Relaxed surfaces of NiSi64 (R-3m)

Miller indices refer to the conventional cell with roughly a = 15.5 Å, c = 19.0 Å. A slab's termination, or an adsorbate's site, needn't be the most stable one. Unless it was free, the lattice is the bulk crystal's, which may come from another functional.

A (10-11) slab with N added as an adsorbate (1 N, 1 Ni and 64 Si atoms, net moment 0.8 μB), relaxed in RPBE with the first 41 atoms held:
66
Lattice="11.02 0 0 -0.01 11.02 0 0 0 23.6495" pbc="T T F"
Si 8.028 0.295 5.575
Si 10.722 2.991 5.575
Si 4.423 3.89 5.723
Si 7.124 6.593 5.723
Si 1.301 1.486 6.424
Si 2.775 5.414 6.367
Si 5.599 8.24 6.367
Si 9.525 9.718 6.424
Si 8.996 2.022 6.972
Si 0.651 4.658 7.022
Si 6.353 10.365 7.022
Si 3.431 2.219 7.139
Si 6.077 4.938 7.142
Si 3.485 7.528 7.111
Si 8.794 7.587 7.139
Si 0.63 10.38 7.149
Si 4.848 0.667 8.344
Si 7.575 3.442 8.319
Si 10.347 6.172 8.344
Si 2.075 8.937 8.435
Si 10.233 0.786 8.553
Si 2.037 3.501 8.623
Si 7.511 8.98 8.623
Si 4.791 6.223 8.673
Si 6.206 2.062 9.756
Si 8.953 4.812 9.756
Si 0.705 7.51 9.788
Si 3.5 10.308 9.788
Si 0.632 2.187 9.993
Si 3.381 4.879 10.007
Si 6.135 7.634 10.007
Si 8.824 10.386 9.993
Ni 11 0.02 10.575
Si 4.835 3.426 11.143
Si 7.589 6.181 11.143
Si 2.146 0.674 11.156
Si 10.338 8.873 11.156
Si 7.47 0.752 11.361
Si 10.265 3.55 11.361
Si 2.017 6.248 11.394
Si 4.764 8.998 11.394
Si 3.461 2.079 12.523
Si 6.208 4.842 12.505
Si 8.921 7.532 12.563
Si 0.739 10.287 12.598
Si 8.903 2.101 12.705
Si 0.644 4.873 12.792
Si 3.351 7.648 12.805
Si 6.09 10.437 12.776
Si 10.333 0.664 14.005
Si 2.173 3.443 14.001
Si 7.488 3.476 14.037
Si 4.729 6.06 13.976
Si 7.575 8.985 13.97
Si 4.595 0.694 14.134
Si 10.381 6.394 14.12
Si 1.958 9.049 14.184
Si 1.416 1.336 14.75
Si 5.378 2.788 14.803
Si 9.668 9.611 14.852
Si 6.528 7.162 15.041
Si 8.523 5.323 15.1
Si 3.817 4.413 15.479
Si 0.266 8.05 15.594
Si 2.933 10.76 15.597
N 7.528 6.274 16.051

A (10-11) slab with N added as an adsorbate (1 N, 1 Ni and 64 Si atoms), relaxed in RPBE with the first 41 atoms held:
66
Lattice="11.02 0 0 -0.01 11.02 0 0 0 23.6495" pbc="T T F"
Si 8.028 0.295 5.575
Si 10.722 2.991 5.575
Si 4.423 3.89 5.723
Si 7.124 6.593 5.723
Si 1.301 1.486 6.424
Si 2.775 5.414 6.367
Si 5.599 8.24 6.367
Si 9.525 9.718 6.424
Si 8.996 2.022 6.972
Si 0.651 4.658 7.022
Si 6.353 10.365 7.022
Si 3.431 2.219 7.139
Si 6.077 4.938 7.142
Si 3.485 7.528 7.111
Si 8.794 7.587 7.139
Si 0.63 10.38 7.149
Si 4.848 0.667 8.344
Si 7.575 3.442 8.319
Si 10.347 6.172 8.344
Si 2.075 8.937 8.435
Si 10.233 0.786 8.553
Si 2.037 3.501 8.623
Si 7.511 8.98 8.623
Si 4.791 6.223 8.673
Si 6.206 2.062 9.756
Si 8.953 4.812 9.756
Si 0.705 7.51 9.788
Si 3.5 10.308 9.788
Si 0.632 2.187 9.993
Si 3.381 4.879 10.007
Si 6.135 7.634 10.007
Si 8.824 10.386 9.993
Ni 11 0.02 10.575
Si 4.835 3.426 11.143
Si 7.589 6.181 11.143
Si 2.146 0.674 11.156
Si 10.338 8.873 11.156
Si 7.47 0.752 11.361
Si 10.265 3.55 11.361
Si 2.017 6.248 11.394
Si 4.764 8.998 11.394
Si 6.221 4.798 12.483
Si 0.846 10.158 12.513
Si 3.448 2.079 12.583
Si 8.92 7.574 12.592
Si 8.827 2.189 12.679
Si 0.618 4.865 12.826
Si 3.38 7.632 12.779
Si 6.138 10.409 12.828
Si 10.382 0.638 13.541
Si 4.856 6.148 13.939
Si 4.634 0.719 14.138
Si 1.902 3.213 14.104
Si 7.441 3.54 14.095
Si 10.323 6.396 14.128
Si 7.797 9.133 14.102
Si 2.038 8.994 14.196
Si 4.039 4.053 14.734
Si 6.92 7.017 14.74
Si 1.251 0.996 15.047
Si 10.008 9.78 15.054
Si 8.459 5.382 15.183
Si 5.66 2.527 15.309
N 10.598 0.43 15.378
Si 0.4 7.944 15.595
Si 3.085 10.625 15.608

A (10-11) slab (1 Ni and 64 Si atoms), relaxed in RPBE with the first 41 atoms held:
65
Lattice="11.02 0 0 -0.01 11.02 0 0 0 23.6495" pbc="T T F"
Si 8.028 0.295 5.575
Si 10.722 2.991 5.575
Si 4.423 3.89 5.723
Si 7.124 6.593 5.723
Si 1.301 1.486 6.424
Si 2.775 5.414 6.367
Si 5.599 8.24 6.367
Si 9.525 9.718 6.424
Si 8.996 2.022 6.972
Si 0.651 4.658 7.022
Si 6.353 10.365 7.022
Si 3.431 2.219 7.139
Si 6.077 4.938 7.142
Si 3.485 7.528 7.111
Si 8.794 7.587 7.139
Si 0.63 10.38 7.149
Si 4.848 0.667 8.344
Si 7.575 3.442 8.319
Si 10.347 6.172 8.344
Si 2.075 8.937 8.435
Si 10.233 0.786 8.553
Si 2.037 3.501 8.623
Si 7.511 8.98 8.623
Si 4.791 6.223 8.673
Si 6.206 2.062 9.756
Si 8.953 4.812 9.756
Si 0.705 7.51 9.788
Si 3.5 10.308 9.788
Si 0.632 2.187 9.993
Si 3.381 4.879 10.007
Si 6.135 7.634 10.007
Si 8.824 10.386 9.993
Ni 11 0.02 10.575
Si 4.835 3.426 11.143
Si 7.589 6.181 11.143
Si 2.146 0.674 11.156
Si 10.338 8.873 11.156
Si 7.47 0.752 11.361
Si 10.265 3.55 11.361
Si 2.017 6.248 11.394
Si 4.764 8.998 11.394
Si 3.456 2.084 12.527
Si 6.177 4.837 12.478
Si 8.929 7.562 12.526
Si 0.732 10.278 12.599
Si 8.889 2.129 12.715
Si 0.617 4.893 12.804
Si 3.394 7.619 12.829
Si 6.118 10.398 12.804
Si 10.334 0.686 14
Si 2.168 3.474 14.009
Si 7.48 3.536 14.046
Si 4.89 6.123 14.008
Si 7.538 8.849 14.007
Si 4.611 0.694 14.13
Si 10.319 6.41 14.129
Si 1.972 9.039 14.176
Si 1.439 1.344 14.728
Si 9.669 9.579 14.722
Si 5.367 2.819 14.779
Si 8.193 5.653 14.775
Si 3.84 4.465 15.421
Si 6.549 7.176 15.417
Si 0.245 8.073 15.576
Si 2.937 10.764 15.576

A (10-11) slab (1 Ni and 64 Si atoms), relaxed in r2SCAN:
65
Lattice="10.9031 0 0 -0.0136 10.903 0 0 0 23.5483" pbc="T T F"
Si 7.944 0.295 6.839
Si 10.604 2.958 6.839
Si 4.371 3.847 6.994
Si 7.048 6.527 6.994
Si 1.288 1.461 7.628
Si 2.74 5.364 7.576
Si 5.529 8.157 7.576
Si 9.43 9.613 7.628
Si 8.895 2.006 8.213
Si 0.646 4.613 8.248
Si 6.278 10.251 8.248
Si 3.449 7.444 8.337
Si 3.379 2.193 8.373
Si 6.005 4.892 8.386
Si 8.701 7.521 8.373
Si 0.605 10.285 8.405
Si 7.489 3.41 9.54
Si 4.793 0.659 9.551
Si 10.236 6.11 9.551
Si 2.051 8.841 9.64
Si 10.109 0.793 9.797
Si 2.001 3.465 9.851
Si 4.731 6.164 9.908
Si 7.427 8.898 9.851
Si 6.133 2.041 10.956
Si 8.857 4.767 10.956
Si 0.695 7.431 10.985
Si 3.459 10.199 10.985
Si 0.61 2.172 11.215
Si 3.329 4.833 11.221
Si 6.06 7.568 11.221
Si 8.718 10.29 11.215
Ni 10.876 0.027 11.774
Si 2.117 0.667 12.333
Si 4.775 3.389 12.328
Si 7.506 6.124 12.328
Si 10.225 8.785 12.333
Si 7.376 0.758 12.563
Si 10.14 3.526 12.563
Si 1.979 6.19 12.593
Si 4.702 8.917 12.593
Si 6.104 4.793 13.641
Si 3.408 2.06 13.697
Si 8.834 7.492 13.697
Si 0.727 10.164 13.751
Si 8.784 2.116 13.908
Si 0.599 4.848 13.997
Si 3.346 7.547 14.008
Si 6.043 10.298 13.997
Si 10.23 0.672 15.143
Si 2.134 3.436 15.175
Si 7.386 3.513 15.211
Si 4.831 6.065 15.162
Si 7.456 8.764 15.175
Si 4.557 0.706 15.3
Si 10.189 6.345 15.3
Si 1.941 8.951 15.335
Si 1.405 1.344 15.92
Si 9.547 9.496 15.92
Si 5.307 2.8 15.973
Si 8.096 5.593 15.973
Si 3.788 4.43 16.554
Si 6.464 7.11 16.554
Si 0.231 7.999 16.709
Si 2.891 10.662 16.709

A (22-43) slab (4 Ni and 256 Si atoms), relaxed in r2SCAN with the first 98 atoms held:
260
Lattice="15.4288 0 0 -7.6953 25.5569 0 0 0 25.9678" pbc="T T F"
Ni 7.734 11.62 10.507
Si -0.953 3.19 10.695
Si 2.94 3.204 10.726
Si 6.771 3.198 10.713
Si 10.634 3.202 10.721
Si 8.728 9.545 10.724
Si -2.862 9.585 10.723
Si 0.975 9.58 10.709
Si 4.825 9.575 10.717
Si -4.783 15.982 10.715
Si -0.914 15.98 10.738
Si 2.931 15.975 10.719
Si 6.8 15.993 10.732
Si -6.718 22.365 10.719
Si -2.872 22.359 10.707
Si 1.001 22.369 10.727
Si 4.847 22.36 10.711
Si 0.991 3.757 11.898
Si 8.7 3.779 11.945
Si 2.9 10.159 11.941
Si -2.857 16.56 11.947
Si 4.857 16.558 11.948
Si -0.944 22.939 11.934
Si 6.776 22.941 11.942
Si 4.858 3.787 11.963
Si 12.567 3.784 11.955
Si 6.739 10.133 11.971
Si -0.936 10.168 11.953
Si 10.642 10.158 11.952
Si 1.014 16.567 11.958
Si 8.728 16.562 11.96
Si -4.789 22.945 11.951
Si 2.929 22.948 11.954
Si 1.014 6.138 12.331
Si 8.689 6.104 12.349
Si 12.539 6.114 12.35
Si 2.894 12.484 12.339
Si 10.615 12.487 12.347
Si -2.872 18.881 12.348
Si -0.956 25.262 12.344
Si 6.758 25.267 12.342
Si 4.853 6.112 12.361
Si -0.948 12.492 12.357
Si 6.762 12.514 12.404
Si 1.001 18.89 12.368
Si 4.847 18.883 12.351
Si 8.711 18.887 12.36
Si -4.8 25.271 12.354
Si 2.915 25.268 12.355
Si 0.953 0.278 13.57
Si 4.821 0.297 13.583
Si 8.667 0.291 13.564
Si 12.536 0.289 13.586
Si -0.975 6.726 13.578
Si 2.928 6.696 13.585
Si 6.778 6.691 13.593
Si 10.614 6.687 13.579
Si -2.881 13.07 13.581
Si 0.982 13.073 13.588
Si 4.812 13.067 13.576
Si 8.706 13.082 13.607
Si -4.789 19.468 13.591
Si -0.944 19.459 13.575
Si 2.929 19.469 13.595
Si 6.776 19.464 13.583
Ni 0.019 4.651 13.794
Si 1.014 2.577 14.011
Si 4.853 2.616 14.01
Si 8.689 2.612 13.996
Si 12.539 2.607 14.004
Si -0.914 9.025 14.019
Si 2.931 9.014 14.002
Si 6.8 9.012 14.025
Si 10.646 9.006 14.006
Si -2.868 15.392 13.998
Si 0.996 15.396 14.006
Si 4.843 15.391 13.994
Si 8.716 15.401 14.014
Si -4.776 21.79 14.008
Si -0.934 21.778 13.982
Si 2.96 21.792 14.013
Si 6.79 21.787 14
Si 2.928 3.189 15.239
Si 6.778 3.199 15.24
Si 10.614 3.191 15.228
Si -2.857 9.589 15.235
Si 1.014 9.593 15.247
Si 4.857 9.591 15.234
Si 8.728 9.598 15.245
Si -4.785 15.979 15.241
Si -0.939 15.973 15.229
Si 2.925 15.977 15.238
Si 6.771 15.97 15.221
Si 1.01 22.345 15.185
Si -6.709 22.367 15.232
Si -2.843 22.372 15.242
Si 4.878 22.376 15.25
Si 14.453 3.165 15.258
Si -0.023 20.595 6.663
Si 9.971 7.786 6.937
Si -2.192 14.092 6.968
Si 7.94 14.158 6.969
Si -5.543 20.584 7.035
Si 4.111 1.419 7.059
Si 9.429 1.369 7.053
Si 2.169 7.844 7.071
Si 1.016 16.74 7.105
Si 12.533 3.889 7.246
Si 1.006 3.954 7.204
Si 6.772 10.234 7.183
Si -0.969 10.258 7.24
Si 2.919 23.135 7.23
Si 6.789 23.131 7.236
Si 4.848 16.653 7.313
Ni -0.295 18.519 7.254
Si 0.068 14.717 7.541
Si 2.162 21.032 7.547
Si 11.696 1.808 7.621
Si 1.846 1.885 7.611
Si -0.11 8.187 7.631
Si 7.701 8.195 7.57
Si 5.684 14.569 7.617
Si 7.63 21.053 7.606
Si -2.888 16.078 7.814
Si 4.735 3.431 7.866
Si 8.839 3.392 7.872
Si 2.769 9.863 7.913
Si 8.563 16.162 7.86
Si -0.836 22.328 7.918
Si -4.891 22.578 7.867
Si 10.503 9.765 7.965
Si 8.591 10.862 8.542
Si -0.936 4.212 8.569
Si 6.793 4.279 8.6
Si 4.89 10.629 8.602
Si -2.852 10.66 8.637
Si 0.831 10.882 8.638
Si -0.918 16.954 8.614
Si 2.886 17.043 8.591
Si -4.846 17.068 8.602
Si 6.694 17.223 8.636
Si -2.832 23.409 8.592
Si 4.843 23.415 8.595
Si -6.794 23.608 8.638
Si 2.818 4.438 8.652
Si 10.726 4.451 8.656
Si 1.052 23.496 8.659
Si -0.863 19.836 8.945
Si 4.817 0.226 8.989
Si 8.72 0.282 9.046
Si -0.991 6.55 9.03
Si 6.752 6.625 9.017
Si 10.565 6.763 9.022
Si -2.857 13.029 9.017
Si 4.784 12.969 9.029
Si 8.682 13.188 9.018
Si -4.833 19.429 8.989
Si 2.903 19.387 9.048
Si 12.548 0.186 9.052
Si 0.992 0.334 9.115
Si 2.851 6.741 9.056
Si 0.924 13.182 9.096
Si 6.778 19.502 9.103
Si 6.755 0.866 10.235
Si 10.641 13.67 10.25
Si -2.871 20.041 10.219
Si 2.958 0.856 10.33
Si 10.626 0.856 10.321
Si 14.448 0.886 10.279
Si 8.668 7.233 10.311
Si 0.927 7.252 10.291
Si 4.819 7.262 10.26
Si 12.528 7.273 10.254
Si 2.895 13.668 10.279
Si 6.701 13.685 10.304
Si 8.735 20.03 10.329
Si 1.01 20.058 10.341
Si 4.819 20.053 10.283
Si -0.995 13.649 10.356
Si 1.095 24.76 15.549
Si 6.791 5.534 15.618
Si -2.876 11.927 15.609
Si 4.858 11.922 15.607
Si -4.744 18.312 15.614
Si 2.944 18.312 15.618
Si -6.689 24.701 15.619
Si 2.916 5.517 15.672
Si 10.625 5.511 15.662
Si -0.91 5.553 15.683
Si 0.993 11.91 15.681
Si 8.696 11.907 15.693
Si -0.967 18.295 15.69
Si 6.749 18.291 15.653
Si -2.811 24.686 15.682
Si 4.846 24.691 15.711
Si 8.715 18.838 16.832
Si 4.888 6.036 16.886
Si 12.582 6.014 16.896
Si 1.025 6.227 16.936
Si 8.715 6.193 16.903
Si 2.959 12.416 16.889
Si 10.66 12.425 16.897
Si -0.952 12.548 16.902
Si 6.764 12.606 16.892
Si 1.027 18.748 16.888
Si -2.887 18.965 16.941
Si 4.844 18.96 16.928
Si -0.825 25.132 16.916
Si 6.834 25.205 16.886
Si -4.751 25.361 16.893
Si 2.914 25.322 16.974
Ni 0.905 23.295 17.219
Si 6.914 1.904 17.297
Si 14.599 1.944 17.315
Si 10.594 2.136 17.343
Si 4.934 8.343 17.292
Si 12.639 8.329 17.281
Si 2.999 14.719 17.284
Si 10.526 14.729 17.303
Si -0.955 14.89 17.343
Si 8.816 21.123 17.308
Si -2.903 21.319 17.343
Si 2.86 2.14 17.357
Si 8.619 8.536 17.362
Si 0.924 8.562 17.377
Si 6.775 14.947 17.353
Si 4.814 21.308 17.355
Si 0.967 20.978 17.559
Si 4.972 2.906 18.044
Si 12.67 2.973 18.065
Si 10.718 9.343 18.06
Si 3.021 9.37 18.07
Si -3 15.755 18.095
Si 1.102 15.758 18.072
Si 6.892 22.138 18.074
Si 0.073 4.62 18.314
Si 7.822 4.574 18.327
Si -1.869 10.962 18.347
Si 5.884 10.986 18.323
Si 9.564 17.27 18.326
Si -0.884 22.152 18.25
Si 2.792 22.172 18.257
Si -5.658 23.764 18.327
Si 3.949 17.35 18.356
Si 8.696 2.515 18.731
Si 0.954 2.554 18.726
Si -1.004 8.896 18.735
Si 6.718 8.91 18.748
Si 4.819 15.286 18.665
Si -4.806 21.694 18.715
Si 8.705 15.201 18.753
Si 5.545 4.937 18.887
Si 3.618 11.388 18.933
Si 11.289 11.364 18.934
Si -3.611 17.778 18.878
Si 7.5 24.155 18.918
Si 13.231 4.995 18.954
Si 1.67 17.761 18.977
Si 2.194 24.25 19.036
Si -0.283 24.234 19.114

A (12-32) slab (3 Ni and 192 Si atoms), relaxed in r2SCAN:
195
Lattice="15.4288 0 0 0.0192 18.8768 0 0 0 26.3036" pbc="T T F"
Si 12.557 1.292 6.815
Si 1.01 10.721 6.908
Si 12.546 10.739 6.905
Si 8.003 17.604 6.947
Si 5.559 17.567 6.973
Si 0.313 17.71 7.028
Si 4.146 8.257 7.155
Si 9.385 8.264 7.152
Si 6.756 2.195 7.332
Si 4.893 0.849 7.427
Si 8.644 0.885 7.404
Si 0.931 0.948 7.561
Si 1.885 8.752 7.627
Si 11.653 8.763 7.588
Si 4.792 10.371 7.645
Si 8.76 10.385 7.644
Si 13.486 18.22 7.552
Si 10.53 4.33 7.818
Si 2.967 4.368 7.802
Si 14.506 13.731 7.82
Si 6.753 13.834 7.755
Si 2.942 2.007 8.15
Si 10.649 1.964 8.092
Si 14.409 2.074 8.057
Si 14.496 11.364 8.123
Si 2.843 11.477 8.191
Si 6.772 11.483 8.204
Si 10.704 11.513 8.158
Ni 6.776 0.023 8.661
Si 14.48 4.305 8.659
Si 2.916 13.746 8.679
Si 10.613 13.783 8.661
Si 6.759 3.909 8.856
Si 12.354 5.078 9.147
Si 12.728 14.569 9.125
Si 1.179 5.063 9.227
Si 4.828 7.363 9.248
Si 0.824 14.583 9.155
Si 5.024 14.552 9.233
Si 8.499 14.579 9.197
Si 0.949 16.94 9.19
Si 4.924 16.953 9.201
Si 8.639 16.984 9.163
Si 4.716 4.986 9.296
Si 8.802 4.993 9.291
Si 1.033 7.416 9.329
Si 8.725 7.375 9.262
Si 12.535 7.421 9.258
Si 12.605 16.918 9.266
Si 6.777 1.718 10.178
Si 10.633 1.193 10.31
Si 14.532 1.235 10.346
Si 6.766 8.216 10.298
Si 14.477 8.223 10.339
Si 14.485 10.575 10.326
Si 2.929 17.701 10.259
Si 10.612 17.715 10.272
Si 2.911 1.183 10.367
Si 10.615 8.23 10.423
Si 2.98 10.588 10.445
Si 6.768 10.582 10.407
Si 10.617 10.608 10.397
Si 14.54 17.735 10.414
Si 2.984 8.209 10.467
Si 6.787 17.615 10.491
Si 12.572 1.98 11.409
Si 12.567 4.337 11.444
Si 1.077 13.739 11.39
Si 8.702 13.769 11.437
Si 12.538 13.752 11.395
Si 1.009 1.995 11.505
Si 4.806 2.029 11.477
Si 8.748 2.019 11.473
Si 1.016 4.352 11.51
Si 8.765 4.367 11.549
Si 0.985 11.341 11.451
Si 8.694 11.404 11.497
Si 12.582 11.384 11.479
Si 4.88 13.774 11.483
Si 4.785 4.375 11.567
Si 4.878 11.411 11.558
Si 6.741 7.457 12.549
Si 10.63 14.556 12.522
Si 14.485 14.566 12.493
Si 2.919 16.898 12.503
Si 10.616 16.912 12.511
Si 6.787 5.107 12.62
Si 10.671 5.148 12.64
Si 14.488 5.119 12.574
Si 14.462 7.478 12.59
Si 2.946 14.547 12.572
Si 6.805 14.566 12.582
Si 14.545 16.917 12.615
Si 2.899 5.156 12.697
Si 2.938 7.505 12.704
Si 10.699 7.492 12.652
Si 6.811 16.94 12.704
Ni 0.038 12.595 13.152
Si 12.587 1.157 13.606
Si 8.695 8.25 13.6
Si 12.567 17.685 13.599
Si 0.999 1.194 13.73
Si 4.816 1.165 13.664
Si 8.699 1.206 13.684
Si 0.961 8.273 13.689
Si 8.701 10.624 13.722
Si 12.559 10.643 13.732
Si 1.043 17.712 13.714
Si 4.806 17.697 13.652
Si 4.889 8.278 13.793
Si 12.587 8.292 13.801
Si 1.02 10.624 13.811
Si 4.876 10.634 13.782
Si 8.764 17.733 13.754
Si 10.701 1.938 14.737
Si 10.628 13.779 14.746
Si 6.721 1.946 14.755
Si 14.471 1.961 14.794
Si 6.739 4.295 14.831
Si 10.681 4.284 14.827
Si 14.478 4.318 14.798
Si 10.625 11.416 14.82
Si 2.923 13.806 14.825
Si 6.811 13.786 14.807
Si 2.919 1.976 14.859
Si 2.914 4.334 14.895
Si 2.967 11.438 14.909
Si 6.803 11.421 14.867
Si 14.428 11.451 14.913
Si 14.52 13.849 14.853
Si 8.718 7.575 15.813
Si 12.522 16.981 15.836
Si 12.575 5.13 15.936
Si 0.966 7.455 15.889
Si 4.889 14.582 15.906
Si 8.737 14.607 15.897
Si 12.526 14.602 15.859
Si 4.891 16.96 15.881
Si 0.954 5.078 15.958
Si 4.853 5.12 15.993
Si 4.894 7.475 16.032
Si 12.576 7.489 16.045
Si 1.02 14.614 15.978
Si 1.028 16.967 15.964
Si 8.739 16.974 16.005
Si 8.71 4.595 16.125
Si 6.684 1.32 17.013
Si 10.77 1.327 17.008
Si 2.9 8.272 17.038
Si 2.971 17.769 17.045
Si 6.78 17.815 17.041
Si 14.473 17.774 16.974
Si 14.307 1.25 17.076
Si 6.866 8.206 17.141
Si 10.581 8.237 17.102
Si 14.557 8.25 17.114
Si 7.006 10.61 17.107
Si 10.481 10.637 17.07
Si 14.681 10.607 17.149
Si 10.678 17.827 17.055
Si 3.132 1.235 17.156
Si 2.778 10.621 17.178
Si 8.727 2.404 17.447
Si 1.006 2.008 17.645
Ni 8.71 6.29 17.643
Si 4.893 11.407 17.642
Si 12.589 11.444 17.625
Si 4.801 13.677 18.146
Si 8.734 13.707 18.1
Si 12.662 13.713 18.113
Si 1.078 4.239 18.246
Si 4.837 4.349 18.212
Si 12.544 4.307 18.154
Si 1.009 13.826 18.181
Si 12.519 1.945 18.502
Si 4.956 1.983 18.485
Si 8.753 11.355 18.548
Si 1 11.458 18.484
Si 14.555 5.365 18.743
Si 6.745 14.805 18.659
Si 10.713 14.819 18.658
Si 3.853 16.427 18.716
Si 13.621 16.438 18.677
Si 2.02 6.97 18.752
Si 6.843 5.428 18.9
Si 10.593 5.464 18.877
Si 8.73 4.118 18.971
Si 11.36 16.933 19.149
Si 6.12 16.926 19.152
Si 15.193 7.48 19.276
Si 9.947 7.623 19.331
Si 7.503 7.586 19.357
Si 2.96 14.451 19.398
Si 14.495 14.469 19.396
Si 2.929 5.021 19.488

A (02-21) slab (2 Ni and 128 Si atoms), relaxed in r2SCAN:
130
Lattice="15.4097 0 0 -7.7048 13.3673 0 0 0 24.2833" pbc="T T F"
Si -5.843 10.845 6.616
Si 5.843 10.845 6.616
Si 0 1.108 6.729
Si -3.875 7.662 6.722
Si 3.875 7.662 6.722
Si 7.705 0.95 6.787
Si -1.911 4.358 6.898
Si 1.911 4.358 6.898
Si -5.976 13.081 7.247
Si 5.976 13.081 7.247
Si 5.75 4.23 7.621
Si 9.66 4.23 7.621
Si 0 7.607 7.596
Si 7.705 7.591 7.602
Si -2.028 11.012 7.631
Si 2.028 11.012 7.631
Si 0 3.272 7.694
Si -2.056 6.549 7.737
Si 2.056 6.549 7.737
Si -4.002 9.825 7.665
Si 4.002 9.825 7.665
Si 7.705 9.927 7.741
Si 3.694 3.201 7.832
Si 11.716 3.201 7.832
Si 5.645 6.558 7.848
Si 9.765 6.558 7.848
Si 3.645 0.836 7.875
Si 11.765 0.836 7.875
Si 7.705 3.024 7.929
Si 0 9.906 7.948
Si -1.87 13.305 7.955
Si 1.87 13.305 7.955
Ni 7.705 13.319 8.926
Si 2.158 0.215 9.837
Si 13.252 0.215 9.837
Si 0 3.356 10.058
Si -1.935 6.704 10.125
Si 1.935 6.704 10.125
Si -3.845 10.034 10.076
Si 3.845 10.034 10.076
Si 7.705 9.978 10.122
Si 3.91 3.43 10.223
Si 11.5 3.43 10.223
Si 5.822 6.687 10.247
Si 9.588 6.687 10.247
Si 7.705 3.287 10.316
Si 0 10.022 10.342
Si -1.907 13.328 10.31
Si 1.907 13.328 10.31
Si 0 5.583 10.833
Si 7.705 12.229 10.803
Si 1.947 2.312 10.885
Si 13.463 2.312 10.885
Si -3.896 12.235 10.919
Si 3.896 12.235 10.919
Si 3.875 5.634 11.003
Si 11.534 5.634 11.003
Si -1.973 8.912 10.965
Si 1.973 8.912 10.965
Si 5.771 8.926 10.954
Si 9.639 8.926 10.954
Si 5.754 2.207 11.055
Si 9.656 2.207 11.055
Si 7.705 5.515 11.097
Si 0 12.248 11.117
Si 1.951 2.256 13.228
Si 13.459 2.256 13.228
Si 0 5.583 13.166
Si 7.705 12.315 13.186
Si -1.973 8.918 13.318
Si 1.973 8.918 13.318
Si 5.771 8.905 13.329
Si 9.639 8.905 13.329
Si -3.875 12.196 13.281
Si 3.875 12.196 13.281
Si 5.758 2.151 13.398
Si 9.652 2.151 13.398
Si 3.896 5.596 13.364
Si 11.514 5.596 13.364
Si 0 12.247 13.45
Si 7.705 5.602 13.48
Si 0 7.808 13.942
Si 0 1.177 13.967
Si -1.907 4.503 13.973
Si 1.907 4.503 13.973
Si -5.822 11.144 14.036
Si 5.822 11.144 14.036
Si 3.795 1.033 14.06
Si 11.615 1.033 14.06
Si 7.705 1.107 14.226
Si -3.845 7.797 14.207
Si 3.845 7.797 14.207
Si 7.705 7.852 14.161
Si -1.935 11.127 14.158
Si 1.935 11.127 14.158
Si 5.547 4.248 14.446
Si 9.863 4.248 14.446
Ni 7.705 4.512 15.357
Si -1.87 4.526 16.329
Si 1.87 4.526 16.329
Si 0 7.924 16.336
Si 0 1.439 16.355
Si 4.06 3.627 16.408
Si 11.35 3.627 16.408
Si -5.645 11.273 16.436
Si 5.645 11.273 16.436
Si 4.011 1.262 16.451
Si 11.398 1.262 16.451
Si 7.705 7.903 16.542
Si -2.056 11.281 16.546
Si 2.056 11.281 16.546
Si 7.705 1.191 16.589
Si -4.002 8.006 16.618
Si 4.002 8.006 16.618
Si 1.955 0.233 16.662
Si 13.455 0.233 16.662
Si -2.028 6.818 16.653
Si 2.028 6.818 16.653
Si 0 10.224 16.688
Si 7.705 10.24 16.681
Si 5.976 4.749 17.036
Si 9.434 4.749 17.036
Si 5.794 0.105 17.386
Si 9.616 0.105 17.386
Si 0 3.514 17.497
Si 7.705 3.355 17.554
Si -3.875 10.168 17.561
Si 3.875 10.168 17.561
Si 5.843 6.986 17.667
Si 9.567 6.986 17.667
